Relaxed structures: I-42m Ag2BaGeS4(100) on Pmc21 AlInN2(110) [wurtzite (10-10)]

2 cells of Ag2BaGeS4(100) on 3 of AlInN2(110), with [010] along [1-10]; the film is strained by +0.6% and −2.6% in the plane and +1.5% along its normal. The learned potential PET-MAD placed the film on the substrate, for up to three pairs of terminations. DFT then relaxed up to 6 Å on each side of the interface, with the rest of the substrate held and the rest of the film rigid, and the same atoms of each slab alone.

The interface (28 Ag, 42 Al, 14 Ba, 14 Ge, 42 In, 84 N and 56 S atoms), relaxed in r2SCAN+rVV10:
280
Lattice="0 6.6342 0 -16.1045 0 0 0 0 57.6" pbc="T T F"
N -11.58 0.825 7.209
N -6.212 0.825 7.209
N -0.844 0.825 7.209
In -13.321 4.369 7.248
N -11.281 4.432 7.223
In -7.952 4.369 7.248
N -5.913 4.432 7.223
In -2.584 4.369 7.248
N -0.544 4.432 7.223
Al -13.306 0.988 7.519
Al -7.938 0.988 7.519
Al -2.57 0.988 7.519
N -14.254 6.121 7.948
N -8.885 6.121 7.948
N -3.517 6.121 7.948
In -10.78 2.567 8.009
In -5.412 2.567 8.009
In -0.044 2.567 8.009
Al -10.778 6.021 8.018
Al -5.41 6.021 8.018
Al -0.042 6.021 8.018
N -13.984 2.564 8.183
N -8.616 2.564 8.183
N -3.248 2.564 8.183
N -11.238 6.08 9.943
N -5.87 6.08 9.943
N -0.501 6.08 9.943
In -13.414 5.978 10.009
In -8.046 5.978 10.009
In -2.678 5.978 10.009
N -11.537 2.471 10.068
N -6.168 2.471 10.068
N -0.8 2.471 10.068
Al -13.405 2.615 10.055
Al -8.036 2.615 10.055
Al -2.668 2.615 10.055
N -14.219 1.12 10.842
N -8.851 1.12 10.842
N -3.482 1.12 10.842
Al -10.738 1.007 10.922
Al -5.37 1.007 10.922
Al -0.002 1.007 10.922
In -10.759 4.237 10.942
In -5.39 4.237 10.942
In -0.022 4.237 10.942
N -13.941 4.17 11.013
N -8.573 4.17 11.013
N -3.205 4.17 11.013
In -13.416 0.996 12.818
In -8.048 0.996 12.818
In -2.68 0.996 12.818
N -11.235 1.065 12.778
N -5.867 1.065 12.778
N -0.499 1.065 12.778
N -11.533 4.103 12.937
N -6.164 4.103 12.937
N -0.796 4.103 12.937
Al -13.409 4.236 12.862
Al -8.041 4.236 12.862
Al -2.673 4.236 12.862
N -14.217 2.763 13.702
N -8.849 2.763 13.702
N -3.481 2.763 13.702
Al -16.093 2.63 13.778
Al -10.725 2.63 13.778
Al -5.357 2.63 13.778
In -16.101 5.87 13.822
In -10.732 5.87 13.822
In -5.364 5.87 13.822
N -13.919 5.801 13.862
N -8.551 5.801 13.862
N -3.183 5.801 13.862
N -11.235 2.695 15.634
N -5.867 2.695 15.634
N -0.499 2.695 15.634
In -13.416 2.626 15.673
In -8.048 2.626 15.673
In -2.68 2.626 15.673
Al -13.409 5.865 15.718
Al -8.041 5.865 15.718
Al -2.673 5.865 15.718
N -11.533 5.733 15.793
N -6.164 5.733 15.793
N -0.796 5.733 15.793
Al -16.093 4.26 16.634
Al -10.725 4.26 16.634
Al -5.357 4.26 16.634
N -14.217 4.392 16.558
N -8.849 4.392 16.558
N -3.481 4.392 16.558
N -13.919 0.796 16.718
N -8.551 0.796 16.718
N -3.183 0.796 16.718
In -16.101 0.865 16.678
In -10.732 0.865 16.678
In -5.364 0.865 16.678
In -13.416 4.255 18.529
N -11.235 4.324 18.49
In -8.048 4.255 18.529
N -5.867 4.324 18.49
In -2.68 4.255 18.529
N -0.499 4.324 18.49
N -11.533 0.728 18.649
N -6.164 0.728 18.649
N -0.796 0.728 18.649
Al -13.409 0.861 18.573
Al -8.041 0.861 18.573
Al -2.673 0.861 18.573
N -14.217 6.022 19.414
N -8.849 6.022 19.414
N -3.481 6.022 19.414
In -16.101 2.495 19.534
In -10.732 2.495 19.534
In -5.364 2.495 19.534
Al -16.093 5.889 19.49
Al -10.725 5.889 19.49
Al -5.357 5.889 19.49
N -13.919 2.426 19.573
N -8.551 2.426 19.573
N -3.183 2.426 19.573
N -0.524 5.901 21.313
N -11.245 5.987 21.333
N -5.877 5.964 21.342
Al -13.415 2.498 21.43
Al -8.051 2.482 21.428
Al -2.674 2.467 21.429
In -13.425 5.887 21.405
In -8.067 5.911 21.408
In -2.701 5.86 21.417
N -11.53 2.398 21.512
N -6.166 2.362 21.511
N -0.796 2.376 21.484
Al -16.093 0.851 22.227
Al -10.723 0.909 22.328
Al -5.374 0.882 22.346
N -14.216 1.024 22.263
N -8.843 1.033 22.317
N -3.502 1.015 22.287
N -13.938 4.053 22.43
N -8.563 4.05 22.366
In -5.359 4.146 22.353
In -0.007 4.117 22.434
In -10.737 4.182 22.373
N -3.186 3.989 22.47
N -0.59 0.851 23.969
N -11.279 0.997 24.179
N -5.89 0.962 24.238
Al -8.06 4.11 24.218
In -2.712 0.832 24.27
In -13.461 0.976 24.299
N -6.157 4.027 24.321
Al -13.472 4.115 24.329
In -8.091 0.927 24.382
N -11.556 4.123 24.367
Al -2.705 4.071 24.353
N -0.84 3.942 24.473
Al -0.018 2.317 24.979
Al -10.68 2.586 24.996
Al -5.377 2.546 25.085
N -8.528 5.639 25.148
N -3.303 5.635 25.111
N -14.342 2.695 25.174
N -8.865 2.726 25.185
N -14.041 5.702 25.151
In -0.067 5.817 25.241
In -5.4 5.767 25.3
In -10.644 5.868 25.251
N -3.471 2.559 25.377
S -0.585 1.062 26.979
S -11.645 3.043 27.076
Ag -13.683 6.448 27.101
Ag -2.24 5.716 27.157
Ge -3.382 2.429 27.286
S -5.654 3.037 27.347
Ba -8.522 3.898 27.626
S -10.06 6.595 27.749
Ba -14.865 3.235 27.925
Ag -5.118 5.306 28.135
S -2.041 3.694 28.495
S -3.823 0.649 28.668
Ge -11.243 1.589 28.681
Ag -11.842 5.015 28.675
S -13.227 0.821 29.225
S -10.099 2.604 30.23
S -7.605 6.448 30.252
S -16.031 6.562 30.348
S -5.093 4 30.473
S -13.307 4.123 30.494
Ag -5.383 1.523 30.702
Ag -8.079 1.862 31.735
Ge -6.423 5.255 31.699
Ba -2.537 5.312 31.693
Ge -14.666 5.45 31.669
Ag -16.057 1.944 31.776
Ag -12.957 2.091 31.833
Ba -10.475 5.392 31.802
S -15.812 4.08 32.991
S -7.759 4.08 32.991
S -13.299 6.595 32.994
S -5.247 6.595 32.994
S -9.29 0.735 33.832
S -1.238 0.735 33.832
S -11.766 3.305 33.831
S -3.713 3.305 33.831
Ba -14.553 2.02 35.131
Ge -10.527 2.021 35.137
Ba -6.501 2.02 35.131
Ge -2.474 2.021 35.137
Ag -12.534 5.34 35.154
Ag -8.529 5.336 35.155
Ag -4.482 5.34 35.154
Ag -0.477 5.336 35.155
S -11.785 0.762 36.449
S -3.733 0.762 36.449
S -9.273 3.278 36.453
S -1.221 3.278 36.453
S -13.316 4.052 37.29
S -5.264 4.052 37.29
S -15.792 6.622 37.289
S -7.739 6.622 37.289
Ag -12.555 2.018 38.614
Ag -8.508 2.023 38.612
Ag -4.503 2.018 38.614
Ag -0.456 2.023 38.612
Ge -14.553 5.338 38.596
Ba -10.527 5.337 38.589
Ge -6.501 5.338 38.596
Ba -2.475 5.337 38.589
S -15.812 4.08 39.907
S -7.759 4.08 39.907
S -13.299 6.595 39.911
S -5.247 6.595 39.911
S -9.29 0.735 40.749
S -1.238 0.735 40.749
S -11.766 3.305 40.748
S -3.713 3.305 40.748
Ba -14.553 2.02 42.047
Ba -6.501 2.02 42.047
Ge -10.527 2.021 42.054
Ge -2.474 2.021 42.054
Ag -12.534 5.34 42.071
Ag -8.529 5.336 42.072
Ag -4.482 5.34 42.071
Ag -0.477 5.336 42.072
S -11.785 0.762 43.366
S -3.733 0.762 43.366
S -9.273 3.278 43.369
S -1.221 3.278 43.369
S -13.316 4.052 44.207
S -5.264 4.052 44.207
S -15.792 6.622 44.206
S -7.739 6.622 44.206
Ag -12.916 2.016 45.536
Ag -8.139 2.026 45.533
Ag -4.863 2.016 45.536
Ag -0.087 2.026 45.533
Ge -14.553 5.338 45.526
Ba -10.527 5.338 45.506
Ge -6.501 5.338 45.526
Ba -2.474 5.338 45.506
S -15.824 4.079 46.829
S -7.772 4.079 46.829
S -13.282 6.595 46.83
S -5.229 6.595 46.83
S -9.277 0.695 47.822
S -1.225 0.695 47.822
S -11.774 3.348 47.823
S -3.721 3.348 47.823
Ba -14.548 2.015 48.936
Ba -6.496 2.015 48.936
Ag -9.098 5.214 49.025
Ag -1.046 5.214 49.025
Ag -11.953 5.465 49.024
Ag -3.901 5.465 49.024
Ge -10.522 2.025 49.166
Ge -2.469 2.025 49.166
S -11.927 0.831 50.387
S -3.875 0.831 50.387
S -9.116 3.216 50.389
S -1.063 3.216 50.389

The strained slab of I-42m Ag2BaGeS4(100) alone (28 Ag, 14 Ba, 14 Ge and 56 S atoms), relaxed in r2SCAN+rVV10:
112
Lattice="0 6.6342 0 -16.1045 0 0 0 0 38.4" pbc="T T F"
S -9.132 0.838 7.4
S -1.08 0.838 7.4
S -11.932 3.222 7.399
S -3.88 3.222 7.399
Ge -10.532 2.031 8.622
Ge -2.479 2.031 8.622
Ba -14.557 2.028 8.846
Ba -6.505 2.028 8.846
Ag -11.957 5.213 8.78
Ag -3.905 5.213 8.78
Ag -9.105 5.481 8.778
Ag -1.052 5.481 8.778
S -11.783 0.7 9.965
S -3.731 0.7 9.965
S -9.276 3.36 9.964
S -1.224 3.36 9.964
S -13.293 4.072 10.978
S -5.241 4.072 10.978
S -15.816 6.618 10.977
S -7.763 6.618 10.977
Ag -12.91 2.027 12.29
Ag -8.141 2.027 12.288
Ag -4.858 2.027 12.29
Ag -0.089 2.027 12.288
Ge -14.554 5.345 12.274
Ba -10.529 5.345 12.283
Ge -6.502 5.345 12.274
Ba -2.476 5.345 12.283
S -15.811 4.086 13.593
S -7.758 4.086 13.593
S -13.299 6.602 13.597
S -5.246 6.602 13.597
S -9.289 0.741 14.435
S -1.237 0.741 14.435
S -11.765 3.312 14.434
S -3.712 3.312 14.434
Ba -14.552 2.027 15.733
Ge -10.526 2.027 15.74
Ba -6.5 2.027 15.733
Ge -2.474 2.027 15.74
Ag -12.534 5.347 15.757
Ag -8.528 5.342 15.758
Ag -4.481 5.347 15.757
Ag -0.476 5.342 15.758
S -11.784 0.769 17.052
S -3.732 0.769 17.052
S -9.272 3.285 17.055
S -1.22 3.285 17.055
S -13.315 4.058 17.893
S -5.263 4.058 17.893
S -15.791 6.629 17.892
S -7.739 6.629 17.892
Ag -12.554 2.025 19.216
Ag -8.508 2.03 19.215
Ag -4.502 2.025 19.216
Ag -0.455 2.03 19.215
Ge -14.552 5.344 19.198
Ba -10.526 5.344 19.192
Ge -6.5 5.344 19.198
Ba -2.474 5.344 19.192
S -15.811 4.086 20.51
S -7.758 4.086 20.51
S -13.299 6.602 20.514
S -5.246 6.602 20.514
S -9.289 0.741 21.352
S -1.237 0.741 21.352
S -11.765 3.312 21.35
S -3.712 3.312 21.35
Ba -14.552 2.027 22.65
Ba -6.5 2.027 22.65
Ge -10.526 2.027 22.657
Ge -2.474 2.027 22.657
Ag -12.534 5.347 22.674
Ag -8.528 5.342 22.675
Ag -4.481 5.347 22.674
Ag -0.476 5.342 22.675
S -11.784 0.769 23.968
S -3.732 0.769 23.968
S -9.272 3.285 23.972
S -1.22 3.285 23.972
S -13.315 4.058 24.81
S -5.263 4.058 24.81
S -15.791 6.629 24.809
S -7.739 6.629 24.809
Ag -12.915 2.022 26.139
Ag -8.138 2.033 26.136
Ag -4.862 2.022 26.139
Ag -0.086 2.033 26.136
Ge -14.552 5.345 26.129
Ba -10.526 5.345 26.109
Ge -6.5 5.345 26.129
Ba -2.473 5.345 26.109
S -15.823 4.086 27.432
S -7.771 4.086 27.432
S -13.281 6.601 27.432
S -5.228 6.601 27.432
S -9.276 0.702 28.424
S -1.224 0.702 28.424
S -11.773 3.354 28.425
S -3.72 3.354 28.425
Ba -14.547 2.022 29.539
Ba -6.495 2.022 29.539
Ag -9.097 5.22 29.628
Ag -1.045 5.22 29.628
Ag -11.952 5.472 29.627
Ag -3.9 5.472 29.627
Ge -10.521 2.031 29.768
Ge -2.469 2.031 29.768
S -11.926 0.837 30.99
S -3.874 0.837 30.99
S -9.115 3.223 30.991
S -1.062 3.223 30.991
